Relaxed structures: Cu2In4SbPTe4

In Cu2In4SbPTe4, every Te atom was replaced by S or Se. Each began in the structure of Cu2In4SbPTe4, and the atoms and the lattice relaxed within its symmetry.

Cu2In4SbPTe4 (C222), relaxed in rev-vdW-DF2 (VASP):
{"group": "C222", "cell": {"a": 6.271, "b": 18.684, "c": 6.277}, "sites": [["Cu", "4k", 0.25, 0.25, 0.7546], ["In", "8l", 0.2356, 0.4171, 0.2655], ["P", "2c", 0, 0.5, 0.5], ["Sb", "2a", 0, 0, 0], ["Te", "4g", 0, 0.3228, 0], ["Te", "4h", 0, 0.1791, 0.5]]}

Cu2In4SbPTe4 (C222), relaxed in BEEF-vdW (VASP):
{"group": "C222", "cell": {"a": 6.368, "b": 18.963, "c": 6.367}, "sites": [["Cu", "4k", 0.25, 0.25, 0.7547], ["In", "8l", 0.2352, 0.4176, 0.2656], ["P", "2c", 0, 0.5, 0.5], ["Sb", "2a", 0, 0, 0], ["Te", "4g", 0, 0.3237, 0], ["Te", "4h", 0, 0.1779, 0.5]]}

Cu2In4SbPS4 (C222), relaxed in PBEsol (our DFT code):
{"group": "C222", "cell": {"a": 5.822, "b": 16.698, "c": 5.817}, "sites": [["Cu", "4k", 0.25, 0.25, 0.752], ["In", "8l", 0.2355, 0.4021, 0.2647], ["P", "2c", 0, 0.5, 0.5], ["S", "4g", 0, 0.315, 0], ["S", "4h", 0, 0.1861, 0.5], ["Sb", "2a", 0, 0, 0]]}

Cu2In4SbPSe4 (C222), relaxed in PBEsol (our DFT code):
{"group": "C222", "cell": {"a": 5.979, "b": 17.405, "c": 5.976}, "sites": [["Cu", "4k", 0.25, 0.25, 0.7531], ["In", "8l", 0.2356, 0.4084, 0.265], ["P", "2c", 0, 0.5, 0.5], ["Sb", "2a", 0, 0, 0], ["Se", "4g", 0, 0.3181, 0], ["Se", "4h", 0, 0.1833, 0.5]]}

Cu2In4SbPSe4 (C222), relaxed in rev-vdW-DF2 (VASP):
{"group": "C222", "cell": {"a": 6.052, "b": 17.569, "c": 6.049}, "sites": [["Cu", "4k", 0.25, 0.25, 0.7532], ["In", "8l", 0.2357, 0.4088, 0.2649], ["P", "2c", 0, 0.5, 0.5], ["Sb", "2a", 0, 0, 0], ["Se", "4g", 0, 0.3187, 0], ["Se", "4h", 0, 0.1827, 0.5]]}

Cu2In4SbPSe4 (C222), relaxed in BEEF-vdW (VASP):
{"group": "C222", "cell": {"a": 6.131, "b": 17.88, "c": 6.13}, "sites": [["Cu", "4k", 0.25, 0.25, 0.7534], ["In", "8l", 0.2355, 0.4095, 0.265], ["P", "2c", 0, 0.5, 0.5], ["Sb", "2a", 0, 0, 0], ["Se", "4g", 0, 0.3203, 0], ["Se", "4h", 0, 0.1809, 0.5]]}

Cu2In4SbPSe4 (C222), held on the lattice of Cu2In4SbPTe4, relaxed in r2SCAN (our DFT code):
{"group": "C222", "cell": {"a": 6.247, "b": 18.642, "c": 6.243}, "sites": [["Cu", "4k", 0.25, 0.25, 0.7542], ["In", "8l", 0.2364, 0.4104, 0.2639], ["P", "2c", 0, 0.5, 0.5], ["Sb", "2a", 0, 0, 0], ["Se", "4g", 0, 0.3226, 0], ["Se", "4h", 0, 0.1783, 0.5]]}

Cu2In4SbPSe4 (C222), held on the lattice of Cu2In4SbPTe4, relaxed in PBEsol (our DFT code):
{"group": "C222", "cell": {"a": 6.203, "b": 18.491, "c": 6.203}, "sites": [["Cu", "4k", 0.25, 0.25, 0.7531], ["In", "8l", 0.236, 0.4096, 0.2639], ["P", "2c", 0, 0.5, 0.5], ["Sb", "2a", 0, 0, 0], ["Se", "4g", 0, 0.3202, 0], ["Se", "4h", 0, 0.1807, 0.5]]}
